Relaxed structures from a DFT study of a regular O atom near the interface of amorphous Al2O3 on amorphous InGa3Zn2O8

They can include metastable forms and reference structures, such as a clean host or a free molecule. Learned potentials proposed many of the starting structures, and made any amorphous part.

A reaction's end (Al52Ga30HIn10O158Zn20, charge +1), relaxed in r2SCAN:
271
Lattice="11 0 0 0 11 0 0 0 25.3497" pbc="T T T"
Ga 8.354 3.902 0.233
O 7.86 9.381 0.227
O 0.271 9.905 0.286
In 2.505 3.909 0.444
Zn 7.555 0.332 0.718
Zn 3.591 0.68 0.682
O 5.6 7.203 0.738
Ga 9.577 9.09 0.932
Ga 5.537 5.241 0.966
Ga 3.429 7.346 1.009
O 5.787 3.197 1.215
O 3.679 5.473 1.169
O 8.938 5.458 1.168
In 10.971 6.188 1.244
O 1.505 7.725 1.199
O 8.97 2.819 1.617
O 2.984 2.292 1.679
Zn 10.917 2.869 1.7
O 3.284 10.104 1.729
O 0.355 0.987 1.767
Zn 1.435 9.701 1.9
O 8.976 10.552 2.142
O 6.271 0.357 2.192
O 0.78 4.466 2.327
O 9.861 7.793 2.332
Ga 6.038 2.101 2.625
O 6.008 5.515 2.804
Zn 8.293 6.412 2.767
O 3.921 7.824 2.79
O 7.254 8.004 3.117
Ga 10.283 0.375 3.159
Zn 8.678 3.698 3.264
Ga 5.615 7.293 3.332
Ga 3.846 9.864 3.449
Ga 2.821 2.009 3.459
In 7.285 10.019 3.48
O 0.371 9.827 3.599
O 4.645 2.548 3.869
Zn 4.77 4.58 3.899
O 0.95 6.718 3.893
O 7.276 2.468 3.954
Ga 10.705 8.068 3.965
O 2.863 0.344 4.139
Ga 1.265 4.816 4.078
O 10.013 1.858 4.279
O 8.737 5.252 4.308
Zn 2.797 7.138 4.333
O 5.412 9.774 4.401
O 1.751 2.949 4.579
O 3.109 5.209 4.685
O 8.665 10.689 4.936
O 2.946 8.913 5.056
Zn 1.589 10.339 5.117
Ga 8.323 1.537 5.214
O 5.157 7.228 5.169
Ga 5.508 2.463 5.556
O 5.921 4.274 5.624
O 10.059 8.007 5.658
Zn 10.74 2.892 5.833
O 0.536 4.698 5.838
Ga 4.619 8.863 5.972
O 6.668 1.157 6.115
In 7.839 4.992 6.207
Zn 4.832 5.853 6.409
O 8.778 2.877 6.513
In 2.465 3.867 6.52
Zn 10.765 6.328 6.59
O 4.069 2.443 6.739
In 9.156 9.596 6.7
O 0.555 10.29 6.693
O 4.561 10.451 7.004
O 7.122 9.179 7.222
O 0.985 2.418 7.406
Ga 6.34 10.826 7.385
O 9.205 5.756 7.501
O 1.341 7.037 7.522
Zn 1.589 0.561 7.715
O 6.335 6.009 7.667
O 3.668 5.087 7.752
O 4.237 8.053 7.8
Ga 0.867 8.74 7.77
O 8.87 0.275 8.092
Ga 4.471 1.935 8.451
In 8.066 2.243 8.5
O 10.137 8.87 8.502
O 6.154 1.183 8.703
Zn 2.929 6.713 8.689
Ga 3.895 9.792 8.684
In 6.209 7.841 8.758
O 3.177 0.752 8.901
O 2.054 9.557 8.866
Ga 5.467 4.838 8.951
O 7.153 4.013 9.143
Ga 0.393 2.692 9.156
Zn 8.784 5.157 9.257
O 9.709 3.255 9.557
O 5.518 9.713 9.643
O 0.262 0.874 9.736
O 4.537 3.299 9.683
O 1.653 3.898 9.778
Ga 9.602 10.951 9.795
Ga 9.52 7.927 9.939
O 4.852 6.305 9.97
O 7.795 7.335 9.987
Zn 1.922 0.035 10.342
O 10.061 6.25 10.436
Zn 6.339 0.261 10.556
O 8.244 1.05 10.576
O 2.081 6.933 10.648
Ga 3.109 3.324 10.826
O 9.797 9.497 11.014
In 0.786 5.357 11.06
O 2.999 9.786 11.297
O 2.48 1.728 11.507
In 9.226 2.645 11.675
Zn 7.827 6.309 11.705
Ga 4.455 6.37 11.766
Ga 2.192 8.3 11.922
O 5.342 1.021 12.05
O 0.058 3.682 12.12
O 3.489 4.684 12.055
O 8.276 4.497 12.177
O 6.102 6.887 12.434
Zn 3.716 0.133 12.492
O 10.33 1.114 12.805
Ga 1.126 1.495 12.787
Ga 9.847 9.157 12.861
O 3.525 7.486 12.957
O 8.566 7.809 12.993
H 10.278 5.995 13.068
O 0.643 8.392 13.057
Ga 6.213 1.854 13.396
O 0.187 5.835 13.388
O 2.012 0.018 13.486
O 8.052 2.099 13.608
Ga 6.791 8.221 13.563
O 6.018 3.676 13.653
Zn 4.139 4.113 13.756
Al 7.843 4.099 13.843
O 6.613 10.019 13.778
Al 0.168 4.042 13.939
O 1.408 2.766 14.018
Al 0.666 7.244 14.432
O 9.72 10.062 14.453
Ga 9.453 0.972 14.575
O 9.525 3.961 14.621
O 7.535 5.628 14.8
Al 3.792 7.506 14.783
O 4.236 5.702 14.997
O 5.556 1.361 15.111
O 5.774 7.617 15.092
O 3.396 9.286 15.093
Al 2.05 10.475 15.135
O 2.127 6.778 15.177
Al 6.51 10.833 15.313
O 3.35 3.424 15.505
O 10.32 7.342 15.504
Al 5.907 5.794 15.613
O 0.899 4.343 15.725
Al 1.545 2.522 15.804
Al 2.597 5.132 15.837
Al 8.727 6.547 15.848
O 8.096 0.369 15.931
O 10.583 1.917 15.888
O 2.345 0.956 16.035
Al 9.923 9.078 16.027
O 0.719 9.651 16.015
O 8.234 8.293 16.089
Al 4.848 2.69 16.167
Al 9.79 3.527 16.405
O 5.86 4.14 16.478
O 5.753 9.82 16.516
Al 4.097 9.357 16.74
Al 6.583 8.237 16.764
O 9.032 5.163 16.95
O 8.126 2.858 16.984
O 4.114 7.641 17.023
O 6.782 6.392 17.159
Al 7.359 4.416 17.394
Al 8.027 1.194 17.502
O 2.642 5.315 17.583
O 2.954 10.207 17.644
O 4.402 1.953 17.664
O 1.643 2.609 17.736
Al 1.209 9.646 17.757
Al 2.774 1.04 17.911
O 10.252 9.164 18.07
O 10.415 3.483 18.177
Al 2.935 6.982 18.155
O 1.472 7.972 18.204
O 6.606 0.606 18.35
Al 1.301 4.351 18.379
O 9.45 0.84 18.487
Al 0.016 1.82 18.518
O 6.908 8.543 18.486
O 0.991 0.242 18.558
O 0.218 5.739 18.584
Al 9.556 5.073 18.946
Al 10.844 7.448 18.941
Al 7.333 6.848 18.954
O 9.087 6.89 19.041
O 7.592 4.804 19.101
Al 5.218 1.565 19.226
Al 6.45 10.062 19.425
Al 9.54 10.275 19.351
O 4.785 9.366 19.646
O 3.472 0.956 19.669
O 3.528 6.804 19.782
O 6.05 2.919 20.137
O 1.981 4.255 20.084
O 6.03 6.449 20.092
O 0.573 1.924 20.227
O 8.052 10.106 20.233
Al 1.083 0.175 20.47
Al 6.219 4.709 20.547
O 5.783 0.47 20.639
Al 4.981 7.847 20.637
O 2.186 9.757 20.585
O 9.868 4.724 20.669
O 0.272 7.516 20.662
Al 3.864 10.491 20.685
Al 3.024 5.511 20.848
O 10.539 10.341 20.764
Al 1.388 3.04 21.262
O 4.452 4.613 21.404
Al 6.654 1.822 21.499
Al 0.118 5.851 21.54
Al 1.809 8.171 21.537
O 6.34 8.617 21.574
O 1.87 6.266 21.939
O 3.672 8.207 21.889
Al 7.698 9.592 21.901
O 8.336 2.36 21.975
O 7.268 4.894 22.039
Al 8.957 4.228 22.149
O 1.094 0.433 22.265
O 2.767 2.465 22.268
O 0.477 3.987 22.399
O 3.993 10.941 22.492
Al 10.714 10.2 22.592
Al 4.209 3.407 22.684
O 9.186 9.073 22.72
O 9.848 6.052 22.763
O 7.186 0.122 22.852
O 5.701 2.472 22.856
O 0.902 8.85 23.039
Al 2.562 0.836 23.056
O 5.074 6.401 23.434
Al 8.53 1.383 23.472
Al 6.649 5.778 23.456
Al 4.28 7.92 23.493
Al 5.455 10.818 23.535
Al 9.315 7.489 23.556
O 10.029 0.492 23.878
O 9.315 3.777 23.948
O 7.646 7.128 24.049
Al 0.082 3.972 24.082
O 5.458 9.152 24.139
O 4.097 3.501 24.443
O 2.952 8.028 24.646
O 2.146 0.557 24.706
Al 5.753 2.608 24.782
O 6.687 4.593 24.837
Al 1.124 8.4 24.787
O 5.168 0.876 24.913
O 7.58 1.93 24.876
O 0.965 5.177 25.001
O 10.336 7.709 24.994
O 0.553 2.604 25.096
Al 6.643 8.209 25.078
Al 0.439 0.76 25.244

A reaction's end (Al52Ga30HIn10O158Zn20, charge +1), relaxed in HSE06:
271
Lattice="11 0 0 0 11 0 0 0 25.3497" pbc="T T T"
Ga 8.373 3.95 0.225
O 7.874 9.373 0.215
O 0.28 9.909 0.277
In 2.536 3.906 0.41
Zn 7.549 0.316 0.706
Zn 3.597 0.688 0.682
O 5.602 7.199 0.667
Ga 5.545 5.247 0.944
Ga 9.588 9.091 0.924
Ga 3.455 7.345 0.975
O 3.691 5.475 1.118
O 8.956 5.502 1.136
O 5.805 3.197 1.198
In 10.988 6.2 1.236
O 1.525 7.725 1.169
O 8.986 2.868 1.597
O 0.347 1.004 1.74
O 2.98 2.313 1.672
Zn 10.934 2.889 1.661
O 3.288 10.123 1.741
Zn 1.444 9.696 1.887
O 8.982 10.55 2.14
O 6.285 0.364 2.192
O 0.752 4.49 2.335
O 9.88 7.806 2.32
Ga 6.05 2.108 2.616
O 3.943 7.823 2.746
O 5.994 5.531 2.775
Zn 8.306 6.422 2.759
Ga 10.29 0.394 3.131
O 7.25 8.014 3.079
Zn 8.684 3.68 3.277
Ga 5.62 7.303 3.326
Ga 2.83 2.031 3.455
Ga 3.857 9.891 3.451
In 7.29 10.017 3.467
O 0.374 9.848 3.585
O 7.282 2.458 3.943
O 4.655 2.558 3.854
Zn 4.777 4.594 3.897
O 0.948 6.742 3.88
Ga 10.709 8.091 3.956
O 2.877 0.369 4.135
Ga 1.263 4.835 4.071
O 10.002 1.841 4.283
O 8.694 5.25 4.3
Zn 2.802 7.148 4.275
O 5.425 9.758 4.383
O 1.762 2.97 4.571
O 3.105 5.225 4.664
O 2.96 8.923 5.005
O 8.614 10.681 4.957
O 5.152 7.222 5.149
Zn 1.602 10.342 5.1
Ga 8.303 1.526 5.213
Ga 5.476 2.47 5.559
O 5.901 4.274 5.617
O 10.034 8.033 5.632
O 0.521 4.709 5.813
Zn 10.7 2.921 5.851
Ga 4.614 8.85 5.952
O 6.64 1.176 6.122
In 7.803 4.988 6.194
Zn 4.801 5.868 6.415
O 8.753 2.863 6.505
In 2.439 3.879 6.506
Zn 10.74 6.343 6.579
O 4.041 2.454 6.734
In 9.104 9.577 6.701
O 0.591 10.309 6.692
O 4.537 10.438 6.976
O 7.086 9.182 7.229
O 0.954 2.484 7.438
Ga 6.303 10.827 7.367
O 9.176 5.735 7.465
O 1.318 7.065 7.48
Zn 1.523 0.624 7.721
O 3.622 5.091 7.74
O 6.303 6.008 7.663
O 4.219 8.04 7.763
Ga 0.857 8.762 7.764
O 8.842 0.265 8.102
Ga 4.431 1.923 8.441
In 8.028 2.225 8.481
O 10.114 8.846 8.454
Ga 3.862 9.775 8.643
O 6.113 1.167 8.697
Zn 2.862 6.706 8.694
In 6.166 7.83 8.759
O 3.139 0.73 8.861
Ga 5.429 4.832 8.944
O 2.047 9.498 8.906
O 7.108 3.989 9.082
Ga 0.361 2.735 9.2
Zn 8.758 5.133 9.224
O 9.648 3.23 9.55
O 5.461 9.696 9.631
O 0.24 0.884 9.714
O 4.47 3.293 9.658
Ga 9.577 10.967 9.803
O 1.581 3.949 9.853
Ga 9.495 7.915 9.893
O 4.845 6.295 9.971
O 7.767 7.346 9.963
Zn 1.908 0.014 10.319
O 10.03 6.24 10.389
Zn 6.286 0.247 10.548
O 8.209 1.037 10.592
O 2.085 6.905 10.65
Ga 3.054 3.33 10.822
O 9.791 9.481 10.973
In 0.71 5.403 11.188
O 2.941 9.782 11.344
O 2.44 1.711 11.495
In 9.171 2.643 11.664
Zn 7.814 6.354 11.707
Ga 4.407 6.355 11.76
Ga 2.162 8.269 11.915
O 3.506 4.66 12.043
O 5.312 0.996 12.071
O 0.02 3.544 12.093
O 8.163 4.48 12.121
O 6.048 6.889 12.44
Zn 3.658 0.131 12.507
O 10.277 1.111 12.821
Ga 1.08 1.482 12.779
Ga 9.836 9.094 12.814
O 8.463 7.866 12.948
O 3.478 7.462 12.984
O 0.596 8.313 13.022
O 0.631 5.66 13.316
Ga 6.162 1.828 13.417
O 1.957 0.015 13.527
Ga 6.715 8.256 13.532
O 8.004 2.189 13.64
O 5.893 3.648 13.656
Al 7.647 4.088 13.74
Al 0.342 4.017 13.823
Zn 4.019 4.11 13.777
O 6.547 10.047 13.807
O 1.53 2.744 13.997
Al 0.667 7.066 14.322
O 9.713 10.039 14.391
O 9.596 4.117 14.509
H 9.582 5.08 14.451
Ga 9.429 0.947 14.551
O 7.528 5.569 14.796
Al 3.734 7.501 14.801
O 4.204 5.711 15.024
O 5.542 1.378 15.146
O 5.794 7.613 15.109
O 3.38 9.277 15.126
Al 2.024 10.458 15.169
O 2.086 6.823 15.292
O 10.25 7.258 15.348
Al 6.484 10.847 15.344
O 3.33 3.446 15.569
Al 5.89 5.799 15.611
O 10.56 1.99 15.747
Al 1.575 2.521 15.803
O 0.864 4.291 15.766
O 8.091 0.384 15.9
Al 2.559 5.158 15.878
Al 8.633 6.587 15.936
Al 9.955 9.022 15.879
O 0.67 9.657 16.05
O 2.325 0.946 16.06
O 8.268 8.348 16.13
Al 4.841 2.712 16.2
Al 9.9 3.555 16.432
O 5.873 4.155 16.503
O 5.739 9.827 16.541
Al 6.587 8.264 16.769
Al 4.088 9.339 16.769
O 8.194 2.856 16.94
O 9.085 5.149 16.906
O 6.901 6.407 17.1
O 4.16 7.626 17.059
Al 7.415 4.389 17.36
Al 8.059 1.194 17.485
O 2.648 5.304 17.617
O 2.922 10.189 17.642
O 4.402 1.943 17.68
O 1.637 2.594 17.758
Al 1.175 9.622 17.796
Al 2.771 1.018 17.929
O 10.43 3.472 18.207
Al 2.956 6.973 18.17
O 1.501 7.95 18.226
O 10.32 9.129 18.188
O 6.642 0.608 18.344
Al 1.321 4.34 18.414
O 9.489 0.833 18.459
O 6.907 8.518 18.496
O 1.002 0.241 18.593
Al 0.042 1.819 18.572
O 0.232 5.723 18.61
Al 9.576 5.064 18.975
Al 7.361 6.835 18.954
O 9.107 6.865 19.035
Al 10.867 7.443 18.97
O 7.62 4.791 19.066
Al 5.24 1.539 19.225
Al 9.583 10.283 19.364
Al 6.468 10.039 19.454
O 4.782 9.363 19.616
O 3.49 0.929 19.675
O 3.564 6.787 19.789
O 6.075 2.903 20.133
O 2.007 4.253 20.107
O 6.053 6.424 20.075
O 8.087 10.119 20.216
O 0.596 1.928 20.264
Al 1.1 0.174 20.495
Al 6.23 4.689 20.542
O 5.812 0.457 20.63
Al 5.001 7.84 20.607
O 2.18 9.745 20.589
O 9.883 4.713 20.689
O 0.285 7.493 20.689
Al 3.86 10.455 20.683
O 10.544 10.376 20.797
Al 3.055 5.508 20.864
Al 1.421 3.041 21.285
O 4.475 4.589 21.398
Al 6.684 1.805 21.491
Al 1.819 8.165 21.545
O 6.375 8.65 21.481
Al 0.149 5.833 21.562
O 1.907 6.273 21.948
O 3.698 8.236 21.864
Al 7.73 9.604 21.881
O 8.355 2.363 21.971
O 7.281 4.889 22.029
Al 8.961 4.224 22.154
O 1.121 0.428 22.282
O 2.792 2.457 22.278
O 0.52 4.01 22.405
O 4.011 10.94 22.479
Al 10.73 10.206 22.606
Al 4.243 3.384 22.674
O 9.202 9.073 22.714
O 7.212 0.128 22.828
O 5.725 2.444 22.847
O 9.872 6.041 22.777
O 0.914 8.85 23.038
Al 2.589 0.829 23.06
Al 6.66 5.785 23.437
O 5.097 6.425 23.359
Al 8.55 1.395 23.469
Al 9.339 7.491 23.547
Al 4.3 7.936 23.469
Al 5.479 10.837 23.508
O 10.043 0.497 23.872
O 9.331 3.765 23.941
O 7.662 7.135 24.011
Al 0.095 3.979 24.078
O 5.497 9.161 24.087
O 4.131 3.495 24.426
O 2.977 8.045 24.625
O 2.162 0.557 24.705
Al 5.779 2.593 24.777
O 6.705 4.609 24.824
Al 1.139 8.408 24.781
O 5.178 0.868 24.901
O 7.589 1.915 24.867
O 0.978 5.163 25.013
O 10.353 7.719 24.983
Al 6.663 8.212 25.042
O 0.577 2.605 25.07
Al 0.454 0.764 25.23

A reaction's end (Al52Ga30HIn10O158Zn20, charge +1), relaxed in HSE06:
271
Lattice="11 0 0 0 11 0 0 0 25.3497" pbc="T T T"
Ga 8.357 3.938 0.217
O 7.851 9.365 0.213
O 0.265 9.908 0.276
In 2.524 3.904 0.4
Zn 7.509 0.304 0.679
Zn 3.574 0.684 0.668
O 5.588 7.21 0.666
Ga 5.533 5.253 0.936
Ga 9.571 9.089 0.916
Ga 3.448 7.349 0.967
O 3.679 5.477 1.108
O 8.943 5.499 1.124
O 5.784 3.193 1.192
In 10.973 6.199 1.222
O 1.514 7.723 1.164
O 8.974 2.867 1.596
O 0.334 0.999 1.74
O 2.961 2.309 1.667
Zn 10.923 2.886 1.655
O 3.271 10.12 1.737
Zn 1.427 9.696 1.883
O 8.969 10.546 2.126
O 6.265 0.359 2.185
O 0.73 4.492 2.337
O 9.871 7.803 2.322
Ga 6.04 2.105 2.606
Zn 8.297 6.415 2.745
O 3.938 7.821 2.746
O 5.985 5.53 2.768
Ga 10.271 0.389 3.127
O 7.247 8.001 3.099
Zn 8.672 3.681 3.271
Ga 5.613 7.297 3.337
Ga 2.819 2.023 3.449
Ga 3.85 9.88 3.443
In 7.277 10.011 3.442
O 0.362 9.846 3.591
O 4.645 2.553 3.847
O 7.272 2.453 3.938
Zn 4.771 4.587 3.888
O 0.941 6.741 3.896
Ga 10.703 8.087 3.957
O 2.879 0.362 4.136
Ga 1.251 4.831 4.066
O 9.996 1.835 4.289
O 8.691 5.25 4.296
Zn 2.801 7.138 4.267
O 5.417 9.736 4.377
O 1.75 2.957 4.573
O 3.094 5.213 4.646
O 8.61 10.674 4.921
O 2.951 8.911 5.011
Zn 1.6 10.336 5.095
Ga 8.298 1.52 5.207
O 5.14 7.199 5.161
Ga 5.476 2.459 5.544
O 5.9 4.264 5.608
O 10.061 8.038 5.657
Zn 10.699 2.918 5.849
O 0.518 4.708 5.812
Ga 4.606 8.836 5.949
O 6.633 1.155 6.1
In 7.811 4.972 6.189
Zn 4.806 5.836 6.434
O 8.742 2.869 6.498
In 2.443 3.871 6.488
Zn 10.746 6.33 6.595
O 4.049 2.445 6.733
In 9.094 9.576 6.662
O 0.622 10.325 6.707
O 4.545 10.419 6.984
O 7.097 9.164 7.229
Ga 6.314 10.815 7.356
O 0.966 2.498 7.455
O 9.18 5.714 7.473
O 1.253 7.083 7.581
Zn 1.562 0.642 7.727
O 3.58 5.095 7.732
O 6.317 5.958 7.672
O 4.226 8.023 7.768
Ga 0.858 8.803 7.794
O 8.861 0.282 7.992
Ga 4.457 1.922 8.438
In 8.056 2.207 8.481
O 10.107 8.987 8.542
O 6.137 1.158 8.69
Zn 2.878 6.712 8.672
Ga 3.88 9.758 8.657
In 6.186 7.8 8.752
O 3.167 0.729 8.871
O 2.069 9.488 8.947
Ga 5.497 4.812 9.004
Ga 0.372 2.712 9.214
O 7.159 3.967 9.166
Zn 8.82 5.111 9.246
O 9.654 3.157 9.588
O 5.49 9.668 9.622
Ga 9.656 10.799 9.642
O 0.265 0.841 9.69
O 4.48 3.293 9.654
O 7.832 7.307 9.925
Ga 9.561 7.893 9.949
O 1.571 3.885 9.981
O 4.928 6.287 9.98
O 10.173 6.229 10.323
Zn 1.964 0.048 10.354
Zn 6.327 0.2 10.537
O 8.273 0.855 10.516
O 2.298 6.887 10.747
Ga 3.108 3.295 10.879
O 9.831 9.437 11.021
In 0.805 5.415 11.243
O 3.01 9.796 11.349
O 2.466 1.693 11.555
In 9.292 2.267 11.67
Ga 4.257 6.435 11.718
Zn 7.623 6.541 11.716
O 5.38 1.021 12.039
Ga 2.185 8.337 11.986
O 3.557 4.651 12.057
H 9.219 4.693 12.105
O 10.636 3.761 12.151
O 8.238 4.725 12.198
O 5.91 7.051 12.413
Zn 3.824 0.04 12.57
O 10.426 0.941 12.871
Ga 1.221 1.352 12.918
Ga 9.825 9.111 12.878
O 8.396 7.932 12.984
O 0.592 8.31 13.007
O 3.424 7.494 13.085
O 0.761 5.632 13.331
Ga 6.242 1.845 13.398
O 8.11 2.116 13.518
O 6.077 3.672 13.607
Ga 6.645 8.31 13.592
O 2.141 10.939 13.603
Zn 4.214 4.196 13.777
O 6.466 10.103 13.827
Al 0.129 4.083 13.901
Al 7.838 4.128 13.871
O 1.318 2.77 13.993
Al 0.749 7.063 14.306
O 9.7 10.01 14.487
Ga 9.48 0.912 14.642
O 9.499 4.067 14.645
O 7.483 5.631 14.829
Al 3.758 7.524 14.908
O 4.224 5.728 15.047
O 5.538 1.418 15.114
O 5.799 7.641 15.164
O 3.49 9.299 15.208
O 10.343 7.27 15.314
Al 2.136 10.445 15.282
O 2.105 6.839 15.355
Al 6.447 10.878 15.38
O 3.318 3.451 15.478
Al 5.883 5.835 15.69
Al 1.497 2.545 15.799
O 0.844 4.309 15.803
Al 8.787 6.494 15.756
O 8.054 0.431 15.912
O 10.554 1.937 15.875
Al 2.549 5.14 15.857
Al 10.006 8.975 15.976
O 2.321 1.007 16.052
O 8.329 8.214 16.149
O 0.726 9.644 16.055
Al 4.805 2.727 16.183
Al 9.816 3.574 16.416
O 5.848 4.148 16.491
O 5.805 9.809 16.595
Al 6.677 8.234 16.803
Al 4.158 9.33 16.89
O 8.138 2.892 16.988
O 9.035 5.198 16.967
O 4.11 7.609 17.073
O 6.747 6.383 17.226
Al 7.361 4.445 17.396
Al 8.019 1.227 17.511
O 2.631 5.279 17.606
O 2.912 10.232 17.598
O 4.386 1.959 17.667
O 1.617 2.605 17.763
Al 1.186 9.63 17.799
Al 2.75 1.063 17.917
O 10.278 9.132 18.114
O 10.407 3.495 18.2
Al 2.902 6.946 18.159
O 1.477 7.969 18.264
O 6.615 0.62 18.372
Al 1.274 4.345 18.384
O 9.464 0.846 18.452
Al 0.013 1.83 18.532
O 6.944 8.529 18.535
O 0.976 0.24 18.578
O 0.211 5.747 18.603
Al 9.554 5.078 18.972
Al 7.34 6.828 18.989
Al 10.835 7.448 18.986
O 7.589 4.794 19.117
O 9.086 6.875 19.118
Al 5.221 1.543 19.214
Al 9.567 10.296 19.333
O 4.726 9.369 19.534
Al 6.453 10.009 19.517
O 3.461 0.95 19.659
O 3.536 6.78 19.775
O 6.048 2.896 20.145
O 1.97 4.263 20.094
O 6.034 6.441 20.13
O 0.564 1.926 20.241
O 8.092 10.2 20.229
Al 1.083 0.179 20.472
Al 6.217 4.688 20.546
O 5.749 0.446 20.641
Al 4.953 7.849 20.556
O 2.178 9.759 20.585
O 9.881 4.706 20.688
O 0.274 7.498 20.699
Al 3.858 10.481 20.66
O 10.549 10.336 20.762
Al 3.033 5.501 20.853
Al 1.393 3.04 21.259
O 4.452 4.586 21.4
O 6.341 8.765 21.355
Al 6.66 1.793 21.487
Al 1.808 8.171 21.531
Al 0.141 5.828 21.559
O 3.691 8.236 21.845
O 1.899 6.275 21.949
Al 7.725 9.637 21.868
O 8.334 2.361 21.961
O 7.267 4.877 22.037
Al 8.947 4.212 22.139
O 1.083 0.434 22.265
O 2.765 2.45 22.261
O 0.514 4.003 22.404
O 3.978 10.938 22.478
Al 10.715 10.202 22.58
Al 4.218 3.37 22.661
O 9.182 9.074 22.702
O 7.193 0.141 22.826
O 5.7 2.429 22.849
O 9.869 6.033 22.784
Al 2.554 0.826 23.043
O 0.902 8.855 23.033
Al 6.646 5.778 23.432
O 5.091 6.434 23.367
Al 8.54 1.414 23.467
Al 9.329 7.489 23.533
Al 4.278 7.937 23.453
Al 5.454 10.844 23.489
O 10.022 0.494 23.868
O 9.315 3.744 23.932
O 7.647 7.14 23.986
O 5.494 9.157 24.044
Al 0.079 3.975 24.07
O 4.11 3.484 24.417
O 2.966 8.055 24.62
O 2.138 0.554 24.693
Al 5.755 2.586 24.771
O 6.691 4.614 24.827
Al 1.126 8.413 24.773
O 5.17 0.853 24.905
O 7.571 1.921 24.867
O 0.964 5.156 25.01
O 10.335 7.723 24.978
Al 6.643 8.208 25.019
O 0.558 2.602 25.07
Al 0.431 0.761 25.222
